Relaxed crystal structures

Nd2MgTiO6 (P21/c), relaxed in r2SCAN+rVV10:
{"group": "P2_1/c", "cell": {"a": 5.45, "b": 5.588, "c": 9.482, "beta": 125.08}, "sites": [["Nd", "4e", 0.2379, 0.0498, 0.7493], ["Mg", "2a", 0, 0, 0], ["Ti", "2d", 0.5, 0, 0.5], ["O", "4e", 0.1689, 0.2007, 0.4549], ["O", "4e", 0.2527, 0.7137, 0.4524], ["O", "4e", 0.3435, 0.0242, 0.2563]]}

Nd2AlTiO5N (P21/m), relaxed in r2SCAN+rVV10:
{"group": "P2_1/m", "cell": {"a": 5.386, "b": 7.776, "c": 5.372, "beta": 89.84}, "sites": [["Nd", "2e", 0.0253, 0.25, 0.9964], ["Nd", "2e", 0.5335, 0.25, 0.506], ["Ti", "2b", 0.5, 0, 0], ["Al", "2c", 0, 0, 0.5], ["N", "2e", 0.4924, 0.25, 0.0598], ["O", "2e", 0.9891, 0.25, 0.4381], ["O", "4f", 0.2778, 0.0323, 0.7082], ["O", "4f", 0.7928, 0.0325, 0.777]]}

Nd4O5Se (P-3m1), relaxed in r2SCAN+rVV10:
{"group": "P-3m1", "cell": {"a": 3.922, "c": 12.941}, "sites": [["Nd", "2d", "1/3", "2/3", 0.1107], ["Nd", "2d", "1/3", "2/3", 0.6581], ["O", "1a", 0, 0, 0], ["O", "2d", "1/3", "2/3", 0.2939], ["O", "2d", "1/3", "2/3", 0.8425], ["Se", "1b", 0, 0, 0.5]]}

NdInO3 (P63cm), relaxed in r2SCAN+rVV10:
{"group": "P6_3cm", "cell": {"a": 6.465, "c": 12.416}, "sites": [["Nd", "2a", 0, 0, 0.272], ["Nd", "4b", "1/3", "2/3", 0.2332], ["In", "6c", 0.3337, 0, -0.0005], ["O", "6c", 0.3068, 0, 0.1669], ["O", "6c", 0.6401, 0, 0.3331], ["O", "2a", 0, 0, 0.4737], ["O", "4b", "1/3", "2/3", 0.0225]]}

Cs2NdIO6 (Fm-3m), relaxed in r2SCAN+rVV10:
{"group": "Fm-3m", "cell": {"a": 8.613}, "sites": [["Cs", "8c", 0.25, 0.25, 0.25], ["Nd", "4b", 0.5, 0.5, 0.5], ["I", "4a", 0, 0, 0], ["O", "24e", 0.2208, 0, 0]]}

Nd2ScInO6 (P31m), relaxed in r2SCAN+rVV10:
{"group": "P31m", "cell": {"a": 6.401, "c": 12.405}, "sites": [["Nd", "1a", 0, 0, 0.272], ["Nd", "1a", 0, 0, 0.7674], ["Nd", "2b", "1/3", "2/3", 0.232], ["Nd", "2b", "1/3", "2/3", 0.7269], ["In", "3c", 0.3338, 0, -0.0039], ["Sc", "3c", 0.6662, 0, 0.4962], ["O", "3c", 0.3064, 0, 0.1642], ["O", "3c", 0.3603, 0, 0.8289], ["O", "3c", 0.6926, 0, 0.6591], ["O", "3c", 0.6415, 0, 0.3343], ["O", "1a", 0, 0, 0.9694], ["O", "1a", 0, 0, 0.4745], ["O", "2b", "1/3", "2/3", 0.0196], ["O", "2b", "1/3", "2/3", 0.5143]]}

NdYIn2O6 (P31m), relaxed in r2SCAN+rVV10:
{"group": "P31m", "cell": {"a": 6.365, "c": 12.34}, "sites": [["Nd", "1a", 0, 0, 0.279], ["Y", "1a", 0, 0, 0.771], ["Nd", "2b", "1/3", "2/3", 0.2349], ["Y", "2b", "1/3", "2/3", 0.7389], ["In", "3c", 0.3325, 0, -0.0019], ["In", "3c", 0.6653, 0, 0.5082], ["O", "3c", 0.3025, 0, 0.1675], ["O", "3c", 0.3605, 0, 0.8307], ["O", "3c", 0.6919, 0, 0.677], ["O", "3c", 0.6364, 0, 0.3401], ["O", "1a", 0, 0, 0.9669], ["O", "1a", 0, 0, 0.4816], ["O", "2b", "1/3", "2/3", 0.023], ["O", "2b", "1/3", "2/3", 0.5349]]}

KNdTi2O6 (Fm-3m), relaxed in r2SCAN+rVV10:
{"group": "Fm-3m", "cell": {"a": 7.75}, "sites": [["K", "4a", 0, 0, 0], ["Nd", "4b", 0.5, 0.5, 0.5], ["Ti", "8c", 0.25, 0.25, 0.25], ["O", "24d", 0, 0.25, 0.25]]}

Nd2YIn3O9 (P63cm), relaxed in r2SCAN+rVV10:
{"group": "P6_3cm", "cell": {"a": 6.405, "c": 12.333}, "sites": [["Y", "2a", 0, 0, 0.272], ["Nd", "4b", "1/3", "2/3", 0.2351], ["In", "6c", 0.3301, 0, 0.0009], ["O", "6c", 0.2966, 0, 0.1695], ["O", "6c", 0.6497, 0, 0.3331], ["O", "2a", 0, 0, 0.4699], ["O", "4b", "1/3", "2/3", 0.0242]]}
